Relaxed surfaces of Ru4GaGe3 (Im-3m)

Miller indices refer to the conventional cell with roughly a = 6.0 Å. A slab's termination, or an adsorbate's site, needn't be the most stable one. Unless it was free, the lattice is the bulk crystal's, which may come from another functional.

A (110) slab (3 Ga, 9 Ge and 12 Ru atoms), relaxed in r2SCAN with the first 8 atoms held:
24
Lattice="5.2013 0 0 -1.7338 4.9038 0 0 0 25.037" pbc="T T F"
Ru 0.867 1.226 11.457
Ge 3.468 1.226 11.457
Ge 0 3.678 11.457
Ru 2.601 3.678 11.457
Ga 0 0 13.58
Ru 2.601 0 13.58
Ru -0.867 2.452 13.58
Ge 1.734 2.452 13.58
Ge 3.421 1.259 7.161
Ge 0.046 3.645 7.161
Ru 0.846 1.197 7.303
Ru 2.621 3.707 7.303
Ge 0 0 9.326
Ga 1.734 2.452 9.331
Ru 2.601 0 9.38
Ru -0.867 2.452 9.38
Ru 0.872 1.233 15.646
Ru 2.596 3.671 15.646
Ge 3.478 1.219 15.716
Ge -0.01 3.685 15.716
Ru 2.601 0 17.706
Ru -0.867 2.452 17.706
Ge 0 0 17.914
Ga 1.734 2.452 17.955

A (310) slab (6 Ga, 18 Ge and 24 Ru atoms), relaxed in r2SCAN with the first 24 atoms held:
48
Lattice="6.0059 0 0 -3.003 9.4962 0 0 0 26.765" pbc="T T F"
Ru 1.501 0 11.008
Ru 4.504 0 11.008
Ge 0 4.748 11.008
Ge 3.003 4.748 11.008
Ru 1.501 2.849 11.958
Ru 4.504 2.849 11.958
Ge 0 7.597 11.958
Ga 3.003 7.597 11.958
Ge 0 0.95 12.908
Ge 3.003 0.95 12.908
Ru -1.501 5.698 12.908
Ru 1.501 5.698 12.908
Ga 0 3.798 13.857
Ge 3.003 3.798 13.857
Ru -1.501 8.547 13.857
Ru 1.501 8.547 13.857
Ru 1.501 1.899 14.807
Ru 4.504 1.899 14.807
Ge 0 6.647 14.807
Ge 3.003 6.647 14.807
Ge 0 0 15.757
Ga 3.003 0 15.757
Ru -1.501 4.748 15.757
Ru 1.501 4.748 15.757
Ge 3.003 2.65 7.547
Ru 1.44 0.845 8.298
Ru 4.566 0.845 8.298
Ga 0 5.525 8.331
Ge 0 8.562 9.029
Ge 3.003 8.41 9.11
Ru 1.535 3.769 9.214
Ru 4.471 3.769 9.214
Ge 0 1.948 9.951
Ga 3.003 1.828 10.101
Ru -1.471 6.683 10.067
Ru 1.471 6.683 10.067
Ge 3.003 2.935 16.682
Ru -1.521 7.558 16.69
Ru 1.521 7.558 16.69
Ge 0 2.81 16.762
Ru 1.514 1.002 17.577
Ru 4.492 1.002 17.577
Ge 0 5.82 17.699
Ga 3.003 5.73 17.819
Ru 1.439 3.851 18.443
Ru 4.566 3.851 18.443
Ge 3.003 8.731 18.375
Ge 3.003 2.087 19.27

A (431) slab (9 Ga, 27 Ge and 36 Ru atoms), relaxed in r2SCAN with the first 28 atoms held:
72
Lattice="5.2013 0 0 1.7338 17.6809 0 0 0 26.1985" pbc="T T F"
Ge 1.734 1.36 11.332
Ru 4.334 1.36 11.332
Ru 2.601 10.201 11.332
Ga 5.201 10.201 11.332
Ru 0.867 7.82 11.921
Ge 3.468 7.82 11.921
Ge 1.734 16.661 11.921
Ru 4.334 16.661 11.921
Ga 1.734 5.44 12.51
Ru 4.334 5.44 12.51
Ru 2.601 14.281 12.51
Ge 5.201 14.281 12.51
Ru 2.601 3.06 13.099
Ge 5.201 3.06 13.099
Ge 3.468 11.901 13.099
Ru 6.068 11.901 13.099
Ru 0.867 0.68 13.688
Ga 3.468 0.68 13.688
Ge 1.734 9.52 13.688
Ru 4.334 9.52 13.688
Ru 2.601 7.14 14.277
Ge 5.201 7.14 14.277
Ge 3.468 15.981 14.277
Ru 6.068 15.981 14.277
Ru 0.867 4.76 14.866
Ge 3.468 4.76 14.866
Ga 1.734 13.601 14.866
Ru 4.334 13.601 14.866
Ge 1.798 0.28 7.316
Ru 4.416 0.158 7.429
Ge 1.794 15.527 7.781
Ru 4.354 15.584 7.914
Ge 5.149 13.208 8.332
Ru 2.578 13.195 8.493
Ga 5.2 2.101 8.888
Ge 3.5 10.809 8.904
Ru 6.066 10.905 9.045
Ru 2.591 1.939 9.084
Ge 1.689 8.527 9.477
Ru 4.32 8.496 9.64
Ge 5.201 17.295 9.606
Ru 2.608 17.298 9.671
Ge 5.246 6.112 10.08
Ru 2.608 6.204 10.219
Ga 3.456 14.923 10.167
Ru 6.063 14.943 10.202
Ge 3.385 3.816 10.611
Ru 0.794 3.762 10.709
Ge 1.728 12.554 10.736
Ru 4.34 12.577 10.796
Ru 4.336 2.394 15.394
Ge 1.744 2.405 15.469
Ru 2.671 11.207 15.481
Ge 5.285 11.181 15.601
Ru 0.877 8.79 15.942
Ru 2.6 0.02 15.986
Ge 5.2 0.049 16.035
Ga 3.467 8.844 16.204
Ru 4.326 6.428 16.537
Ru 2.588 15.37 16.527
Ge 5.194 15.336 16.592
Ge 1.714 6.469 16.749
Ru 2.619 4.079 17.121
Ge 3.425 12.889 17.232
Ru 6.077 13.029 17.163
Ga 5.217 4.143 17.386
Ru 0.854 1.718 17.691
Ge 3.462 1.801 17.893
Ru 6.029 17.071 18.246
Ga 3.435 17.092 18.498
Ru 4.233 14.689 18.745
Ge 1.653 14.783 18.91

A (431) slab (9 Ga, 27 Ge and 36 Ru atoms), relaxed in r2SCAN with the first 28 atoms held:
72
Lattice="5.2013 0 0 1.7338 17.6809 0 0 0 26.1985" pbc="T T F"
Ge 1.734 0.34 11.332
Ru 4.334 0.34 11.332
Ru 2.601 9.18 11.332
Ge 5.201 9.18 11.332
Ru 0.867 6.8 11.921
Ga 3.468 6.8 11.921
Ge 1.734 15.641 11.921
Ru 4.334 15.641 11.921
Ge 1.734 4.42 12.51
Ru 4.334 4.42 12.51
Ru 2.601 13.261 12.51
Ge 5.201 13.261 12.51
Ru 2.601 2.04 13.099
Ga 5.201 2.04 13.099
Ge 3.468 10.881 13.099
Ru 6.068 10.881 13.099
Ge 1.734 8.5 13.688
Ru 4.334 8.5 13.688
Ru 2.601 17.341 13.688
Ge 5.201 17.341 13.688
Ru 2.601 6.12 14.277
Ge 5.201 6.12 14.277
Ga 3.468 14.961 14.277
Ru 6.068 14.961 14.277
Ru 0.867 3.74 14.866
Ge 3.468 3.74 14.866
Ge 1.734 12.581 14.866
Ru 4.334 12.581 14.866
Ge 3.652 16.878 7.343
Ru 6.212 16.909 7.42
Ge 1.708 14.571 7.759
Ru 4.332 14.519 7.931
Ge 5.256 12.138 8.352
Ru 2.63 12.245 8.477
Ge 5.137 1.052 8.933
Ge 3.411 9.85 8.899
Ru 2.535 0.959 9.086
Ru 6.031 9.831 9.063
Ge 1.793 7.455 9.486
Ru 4.365 7.526 9.624
Ga 5.208 16.283 9.61
Ru 2.609 16.259 9.673
Ge 5.153 5.137 10.076
Ru 2.56 5.121 10.235
Ge 3.46 13.903 10.166
Ru 6.061 13.914 10.205
Ru 0.796 2.761 10.657
Ge 3.425 2.756 10.665
Ga 1.73 11.54 10.745
Ru 4.334 11.552 10.797
Ru 4.33 1.373 15.399
Ge 1.726 1.384 15.475
Ru 2.657 10.186 15.473
Ga 5.268 10.144 15.629
Ru 0.89 7.747 15.948
Ge 1.733 16.707 16.047
Ru 4.354 16.704 15.97
Ge 3.463 7.809 16.14
Ru 4.312 5.412 16.538
Ru 2.577 14.394 16.535
Ge 5.167 14.327 16.585
Ga 1.713 5.453 16.817
Ru 2.603 3.048 17.124
Ru 6.137 12.033 17.132
Ge 3.512 11.816 17.246
Ge 5.208 3.108 17.331
Ru 0.867 0.678 17.703
Ga 3.471 0.78 17.942
Ru 5.99 16.04 18.271
Ge 3.409 16.045 18.461
Ru 4.173 13.678 18.733
Ga 1.557 13.715 18.948

A (321) slab (7 Ga, 21 Ge and 28 Ru atoms), relaxed in r2SCAN with the first 24 atoms held:
56
Lattice="5.2013 0 0 -1.7338 12.9742 0 0 0 26.4586" pbc="T T F"
Ge 1.734 2.317 11.223
Ru 4.334 2.317 11.223
Ru 0.867 8.804 11.223
Ge 3.468 8.804 11.223
Ge 0 0 12.025
Ru 2.601 0 12.025
Ru -0.867 6.487 12.025
Ga 1.734 6.487 12.025
Ge 0 4.17 12.828
Ru 2.601 4.17 12.828
Ru -0.867 10.657 12.828
Ge 1.734 10.657 12.828
Ru 0.867 1.853 13.631
Ga 3.468 1.853 13.631
Ge 0 8.341 13.631
Ru 2.601 8.341 13.631
Ru 0.867 6.024 14.433
Ge 3.468 6.024 14.433
Ge 0 12.511 14.433
Ru 2.601 12.511 14.433
Ge 1.734 3.707 15.236
Ru 4.334 3.707 15.236
Ru 0.867 10.194 15.236
Ga 3.468 10.194 15.236
Ge 1.796 0.896 7.315
Ru 4.417 0.793 7.439
Ge 3.524 11.496 7.991
Ru 0.891 11.564 8.124
Ga -0.009 2.852 8.722
Ge 1.678 9.24 8.741
Ru 2.584 2.696 8.931
Ru -0.899 9.251 8.904
Ge 0.042 6.922 9.537
Ru 0.87 0.437 9.725
Ge 3.467 0.433 9.659
Ru 2.605 7.027 9.682
Ge 3.401 4.696 10.271
Ru 0.808 4.649 10.39
Ga -0.015 11.098 10.43
Ru 2.588 11.117 10.473
Ge 0 1.424 16.034
Ru 2.602 1.387 15.976
Ru -0.81 7.87 16.061
Ge 1.801 7.851 16.195
Ru 2.615 5.516 16.737
Ru -0.883 12.101 16.737
Ge 1.725 12.068 16.798
Ga 0.008 5.599 17
Ru 0.882 3.22 17.542
Ru 2.613 9.821 17.571
Ge 3.478 3.321 17.727
Ge -0.04 9.685 17.659
Ru 4.283 0.963 18.299
Ga 1.688 0.992 18.55
Ru 0.776 11.606 19.003
Ge 3.399 11.713 19.162

A (211) slab (5 Ga, 15 Ge and 20 Ru atoms), relaxed in r2SCAN:
40
Lattice="5.2013 0 0 0 8.4936 0 0 0 26.6795" pbc="T T F"
Ge 1.873 2.163 7.275
Ru 4.503 2.061 7.444
Ga 0 4.33 8.306
Ge 0.018 8.393 8.377
Ru 2.58 0.098 8.54
Ru 2.597 4.151 8.581
Ge 3.474 6.376 9.43
Ru 0.91 6.366 9.613
Ge 3.473 2.112 9.691
Ru 0.794 2.147 9.847
Ge 1.724 4.255 10.899
Ru 4.319 4.368 10.918
Ru 4.315 8.376 10.89
Ga 1.712 8.489 10.896
Ru 2.7 2.112 12.08
Ge 0.003 6.376 12.052
Ge 5.19 2.131 12.154
Ru 2.507 6.379 12.208
Ru 0.867 0.09 13.34
Ru 0.867 4.166 13.34
Ga 3.468 4.263 13.34
Ge 3.468 8.479 13.34
Ge 1.745 2.131 14.526
Ru 4.428 6.379 14.471
Ru 4.235 2.112 14.599
Ge 1.731 6.376 14.627
Ge 0.009 4.255 15.78
Ru 2.616 4.368 15.761
Ru 2.62 8.376 15.789
Ga 0.022 8.489 15.784
Ru 0.94 2.147 16.832
Ge 3.462 2.112 16.988
Ru 0.824 6.366 17.066
Ge 3.461 6.376 17.25
Ru 4.355 0.098 18.14
Ru 4.338 4.151 18.098
Ge 1.716 8.393 18.302
Ga 1.734 4.33 18.373
Ru 2.433 2.061 19.235
Ge 5.062 2.163 19.405
